Relaxed structures from a DFT study of these cases:
- RuO4 adsorbed on a full inhibitor layer of butylphosphonic acid (bound by BuPO3H2 → PC4H10O3* + ½ H2; 5.4 per nm²) on bare Cu(111)
- the reaction [C4H9O3P]H* + RuO4 → [C4H9O3P]ORuO2(OH)* at a full inhibitor layer of butylphosphonic acid (bound by BuPO3H2 → PC4H10O3* + ½ H2; 5.4 per nm²) on bare Cu(111)
- the reaction RuO4 → RuO3* + O* at a full inhibitor layer of butylphosphonic acid (bound by BuPO3H2 → PC4H10O3* + ½ H2; 5.4 per nm²) on bare Cu(111)
- RuO4 adsorbed on a full inhibitor layer of butylphosphonic acid (bound by BuPO3H2 → PC4H10O3* + ½ H2; 5.4 per nm²), less one molecule per cell, on bare Cu(111)
- the reaction RuO4 → RuO3* + O* at a full inhibitor layer of butylphosphonic acid (bound by BuPO3H2 → PC4H10O3* + ½ H2; 5.4 per nm²), less one molecule per cell, on bare Cu(111)
- the reaction [C4H9O3P]H* + RuO4 → [C4H9O3P]RuO3(OH)* at a full inhibitor layer of butylphosphonic acid (bound by BuPO3H2 → PC4H10O3* + ½ H2; 5.4 per nm²), less one molecule per cell, on bare Cu(111)
- the reaction RuO4 → RuO4* (between the inhibitors) at a full inhibitor layer of butylphosphonic acid (bound by BuPO3H2 → PC4H10O3* + ½ H2; 5.4 per nm²), less one molecule per cell, on bare Cu(111)

They can include metastable forms and reference structures, such as a clean host or a free molecule. Learned potentials proposed many of the starting structures, and made any amorphous part.

A slab (C28Cu108H70O25P7Ru, net moment 1 μB), relaxed in r2SCAN+rVV10 with the first 54 atoms held:
239
Lattice="13.0813 0 0 -6.5407 11.3288 0 0 0 27.5" pbc="T T F"
Cu 2.907 0 6
Cu 7.267 0 6
Cu 11.628 0 6
Cu 0.727 1.259 6
Cu 5.087 1.259 6
Cu 9.448 1.259 6
Cu -1.454 2.518 6
Cu 2.907 2.518 6
Cu 7.267 2.518 6
Cu 0.727 3.776 6
Cu 5.087 3.776 6
Cu 9.448 3.776 6
Cu -1.454 5.035 6
Cu 2.907 5.035 6
Cu 7.267 5.035 6
Cu -3.634 6.294 6
Cu 0.727 6.294 6
Cu 5.087 6.294 6
Cu -1.454 7.553 6
Cu 2.907 7.553 6
Cu 7.267 7.553 6
Cu -3.634 8.811 6
Cu 0.727 8.811 6
Cu 5.087 8.811 6
Cu -5.814 10.07 6
Cu -1.453 10.07 6
Cu 2.907 10.07 6
Cu 1.454 0 8.055
Cu 5.814 0 8.055
Cu 10.174 0 8.055
Cu -0.727 1.259 8.055
Cu 3.634 1.259 8.055
Cu 7.994 1.259 8.055
Cu 1.454 2.518 8.055
Cu 5.814 2.518 8.055
Cu 10.174 2.518 8.055
Cu -0.727 3.776 8.055
Cu 3.634 3.776 8.055
Cu 7.994 3.776 8.055
Cu -2.907 5.035 8.055
Cu 1.454 5.035 8.055
Cu 5.814 5.035 8.055
Cu -0.727 6.294 8.055
Cu 3.634 6.294 8.055
Cu 7.994 6.294 8.055
Cu -2.907 7.553 8.055
Cu 1.454 7.553 8.055
Cu 5.814 7.553 8.055
Cu -5.087 8.811 8.055
Cu -0.727 8.811 8.055
Cu 3.634 8.811 8.055
Cu -2.907 10.07 8.055
Cu 1.454 10.07 8.055
Cu 5.814 10.07 8.055
Cu 2.188 1.225 10.078
Cu 6.519 1.251 10.145
Cu 10.878 1.253 10.079
Cu -0.019 2.507 10.108
Cu 4.349 2.479 10.079
Cu 8.715 2.517 10.136
Cu 2.142 3.767 10.117
Cu 6.536 3.763 10.104
Cu -0.025 4.98 10.1
Cu 4.339 5.024 10.093
Cu 8.72 5.008 10.085
Cu -2.171 6.278 10.132
Cu 2.193 6.271 10.092
Cu 6.533 6.284 10.098
Cu -0.015 7.532 10.059
Cu 4.356 7.522 10.123
Cu 8.717 7.553 10.095
Cu -2.198 8.807 10.124
Cu 2.191 8.788 10.074
Cu 4.362 10.047 10.078
Cu -0.013 10.074 10.096
Cu 2.162 11.318 10.073
Cu 6.537 11.286 10.073
Cu 10.887 3.762 10.178
Cu 6.538 8.799 10.162
Cu -4.38 10.045 10.161
Cu -2.182 11.304 10.188
Cu 0.729 1.209 12.018
Cu 5.074 3.746 12.043
Cu 0.693 6.173 11.996
Cu 0.811 8.833 12.034
Cu 5.057 11.29 12.033
Cu 9.434 1.231 12.099
Cu 2.849 2.447 12.055
Cu 7.243 2.542 12.145
Cu 7.251 4.995 12.094
Cu 5.096 6.228 12.142
Cu -3.617 6.293 12.053
Cu -1.453 7.522 12.144
Cu 7.256 7.561 12.141
Cu 5.065 8.779 12.142
Cu 2.917 10.06 12.057
Cu 0.735 11.308 12.145
Cu 11.619 2.46 12.17
Cu 9.479 3.764 12.232
Cu -1.455 5.012 12.239
Cu 2.879 5.017 12.151
Cu 2.915 7.544 12.183
Cu -3.634 8.784 12.191
Cu -1.414 10.065 12.231
Cu -3.653 11.302 12.17
Cu 5.084 1.237 12.25
Cu 0.686 3.672 12.268
Cu 7.206 10.06 12.278
O -0.501 8.681 13.421
O 1.608 6.896 13.472
O 3.42 3.553 13.638
O 8.027 6.098 13.652
O 8.569 0.3 13.801
O 11.567 0.988 13.779
O 4.141 8.472 13.937
O 7.371 2.507 14.077
O -0.838 5.645 14.067
O -3.999 11.249 14.082
O 5.069 6.122 14.162
O -3.417 8.78 14.185
O 4.843 1.59 14.287
O 9.652 4.301 14.259
O 6.526 10.341 14.287
O 0.64 3.621 14.358
P 8.144 1.413 14.789
P 4.149 2.842 14.801
P 8.829 5.465 14.82
Ru 0.457 7.645 14.831
P 12.376 0.251 14.86
H 5.142 4.781 14.902
P 4.799 7.456 14.873
P -3.409 10.126 14.92
H 4.755 0.158 14.962
H 0.423 2.163 14.98
H 9.59 2.966 14.992
H -3.228 7.417 14.977
H 6.345 8.96 14.957
P -0.039 4.797 15.09
O -1.942 10.557 15.308
O 9.409 2.077 15.447
O 5.135 3.895 15.398
O 6.166 8.055 15.377
O 0.306 1.283 15.468
O -3.379 6.561 15.485
O 1.455 8.84 15.486
H 2.377 1.682 15.831
H 7.182 4.107 15.8
O 0.887 5.802 15.823
H 4.082 10.36 15.836
H 0.179 11.154 15.8
H -1.65 3.267 15.942
O -1.093 7.762 15.906
H 2.969 6.509 15.955
C 7.234 0.715 16.165
C 3.074 2.449 16.166
C 7.779 4.943 16.156
H -5.128 9.252 16.244
C 4.788 11.101 16.229
H 7.106 5.79 16.322
C 3.8 7.127 16.312
H 6.474 1.461 16.42
H 2.497 3.359 16.364
C -1.093 4.102 16.372
H 10.749 0.668 16.457
C -4.289 9.911 16.466
H -1.822 4.878 16.624
H -1.021 7.098 16.608
H 3.36 8.075 16.628
H -4.706 10.883 16.744
H 5.185 5.649 17.085
H 2.249 10.926 17.135
H 4.348 1.054 17.221
H -2.875 8.472 17.239
H 9.209 3.773 17.281
H 6.026 9.666 17.288
C 8.077 0.382 17.395
C 3.822 1.994 17.423
H 0.37 2.859 17.361
C 8.493 4.579 17.46
C 4.524 6.428 17.467
H -0.528 9.818 17.457
C 5.5 10.603 17.489
C -0.346 3.642 17.625
C -3.464 9.316 17.606
H 8.659 1.263 17.683
H 4.584 2.734 17.694
H 12.801 0.005 17.79
H 9.061 5.439 17.832
H 3.017 4.971 17.907
H 0.231 4.475 18.04
H 5.156 7.153 17.994
H -2.742 10.055 17.961
H 6.89 3.305 18.108
H 11.151 2.319 18.218
H 1.859 7.117 18.243
H 0.881 9.118 18.233
H 2.091 1.085 18.322
H 3.748 9.688 18.345
C 3.543 5.772 18.439
H 8 8.133 18.372
C 0.088 9.86 18.357
C 7.493 4.123 18.52
C 2.878 1.795 18.604
C 0.693 11.24 18.576
C -1.309 3.099 18.676
H 6.794 4.94 18.732
C 4.532 10.391 18.65
H 6.446 0.649 18.772
H 2.368 2.741 18.818
C -4.35 8.857 18.756
H 10.562 0.005 18.874
H -1.999 3.895 18.976
C 2.518 6.732 19.024
H -4.932 9.706 19.133
H 4.113 5.292 19.243
H -0.53 9.553 19.204
H -2.971 7.377 19.533
H 3.003 7.584 19.51
H 1.325 11.225 19.471
H 0.049 1.705 19.63
H 8.825 2.817 19.625
H 4.082 0.339 19.671
H 5.711 8.911 19.714
C 8.164 3.668 19.808
H 1.89 6.237 19.768
C 3.597 1.302 19.851
C -0.603 2.539 19.902
C -3.552 8.232 19.891
C 5.224 9.871 19.902
H 4.373 2.009 20.159
H 8.769 4.47 20.241
H 5.993 10.569 20.244
H -2.848 8.95 20.318
H 0.02 3.3 20.379
H 11.765 2.176 20.645
H 7.429 3.364 20.556
H 2.907 1.178 20.688
H -4.201 7.882 20.697
H 4.515 9.732 20.72
